Relaxed structures: P63/mmc Mg(0001) on P6222 NbGe2(0001)

7 cells of Mg(0001) on 3 of NbGe2(0001), with [5-4-10] along [1-100]; the film is strained by +3.3% and +3.3% in the plane and −1.5% along its normal. The learned potential PET-MAD placed the film on the substrate, for up to three pairs of terminations. DFT then relaxed up to 6 Å on each side of the interface, with the rest of the substrate held and the rest of the film rigid, and the same atoms of each slab alone.

The interface (Ge36Mg35Nb18), relaxed in r2SCAN+rVV10:
89
Lattice="0 8.5856 0 -7.4354 -4.2928 0 0 0 38.4" pbc="T T F"
Ge -7.429 -2.825 7.204
Ge -4.977 -1.47 7.197
Ge -4.951 1.468 7.204
Ge -2.499 2.823 7.197
Ge -2.472 5.761 7.204
Ge -0.02 7.116 7.197
Nb -2.478 0 7.428
Nb -4.956 4.293 7.428
Nb 0.001 4.293 7.428
Ge -3.767 -0.723 9.526
Ge -6.154 0.718 9.532
Ge -1.197 0.718 9.532
Ge -6.245 3.57 9.526
Ge -1.288 3.57 9.526
Ge -3.675 5.01 9.532
Nb -6.2 -2.147 9.579
Nb -3.722 2.145 9.579
Nb -1.243 6.438 9.579
Ge -6.222 -3.592 11.796
Nb -3.718 -2.146 11.796
Ge -6.171 -0.701 11.796
Ge -1.214 -0.701 11.796
Ge -3.743 0.701 11.796
Nb -6.196 2.146 11.796
Nb -1.239 2.146 11.796
Ge -3.692 3.592 11.796
Ge -1.265 4.994 11.796
Ge -4.935 -1.407 14.075
Nb -2.479 0 14.055
Ge -4.979 1.407 14.074
Ge -0.025 1.404 14.077
Ge -7.416 2.884 14.075
Ge -2.464 2.883 14.076
Nb -4.957 4.294 14.055
Nb -0.003 4.289 14.056
Ge -2.496 5.7 14.077
Nb -6.198 -2.145 16.303
Ge -3.756 -0.666 16.332
Ge -6.163 0.658 16.329
Ge -1.203 0.664 16.34
Nb -3.738 2.15 16.308
Ge -6.231 3.631 16.33
Ge -1.282 3.613 16.328
Ge -3.681 4.966 16.328
Nb -1.223 6.434 16.313
Nb -6.193 2.139 18.408
Nb -3.711 6.438 18.443
Nb -1.247 2.154 18.454
Ge -6.234 -3.548 18.663
Ge -6.176 -0.737 18.667
Ge -3.616 0.763 18.666
Ge -3.735 3.614 18.686
Ge -1.259 4.967 18.678
Ge -1.297 7.799 18.695
Mg -4.449 -0.416 20.892
Mg -0.523 0.498 20.917
Mg -0.161 3.634 20.93
Mg -4.847 5.027 20.922
Mg -3.038 2.38 20.971
Mg -1.945 6.204 20.963
Mg -6.222 2.19 21.272
Mg -2.313 -0.788 23.512
Mg -3.306 4.61 23.532
Mg -5.544 -1.52 23.552
Mg -4.415 1.535 23.625
Mg -1.234 2.19 23.594
Mg -6.511 4.062 23.606
Mg -0.216 5.257 23.621
Mg -7.282 -0.865 26.123
Mg -4.096 -0.252 26.123
Mg -0.909 0.362 26.123
Mg -6.22 2.201 26.123
Mg -3.033 2.815 26.123
Mg -5.158 5.268 26.123
Mg -1.971 5.881 26.123
Mg -5.508 -1.482 28.698
Mg -2.321 -0.868 28.698
Mg -4.446 1.585 28.698
Mg -1.259 2.198 28.698
Mg -6.57 4.038 28.698
Mg -3.383 4.651 28.698
Mg -0.197 5.264 28.698
Mg -7.282 -0.867 31.275
Mg -4.095 -0.253 31.275
Mg -0.908 0.36 31.275
Mg -6.219 2.2 31.275
Mg -3.033 2.813 31.275
Mg -5.157 5.266 31.275
Mg -1.971 5.879 31.275

The strained slab of P63/mmc Mg(0001) alone (Mg35), relaxed in r2SCAN+rVV10:
35
Lattice="0 8.5856 0 -7.4354 -4.2928 0 0 0 24" pbc="T T F"
Mg -7.276 -0.868 6.827
Mg -4.089 -0.255 6.828
Mg -0.903 0.358 6.828
Mg -6.214 2.198 6.828
Mg -3.027 2.811 6.827
Mg -5.151 5.264 6.827
Mg -1.965 5.877 6.828
Mg -5.489 -1.477 9.439
Mg -2.303 -0.864 9.439
Mg -4.427 1.589 9.439
Mg -1.241 2.203 9.439
Mg -6.552 4.042 9.439
Mg -3.365 4.655 9.439
Mg -0.178 5.269 9.439
Mg -7.268 -0.866 11.983
Mg -4.082 -0.252 11.983
Mg -0.895 0.361 11.983
Mg -6.206 2.201 11.983
Mg -3.02 2.814 11.983
Mg -5.144 5.267 11.983
Mg -1.957 5.88 11.983
Mg -5.494 -1.482 14.559
Mg -2.307 -0.869 14.559
Mg -4.432 1.584 14.559
Mg -1.245 2.197 14.559
Mg -6.556 4.037 14.559
Mg -3.37 4.65 14.559
Mg -0.183 5.263 14.559
Mg -7.268 -0.867 17.135
Mg -4.081 -0.254 17.135
Mg -0.895 0.359 17.135
Mg -6.206 2.199 17.135
Mg -3.019 2.812 17.135
Mg -5.144 5.265 17.135
Mg -1.957 5.878 17.135
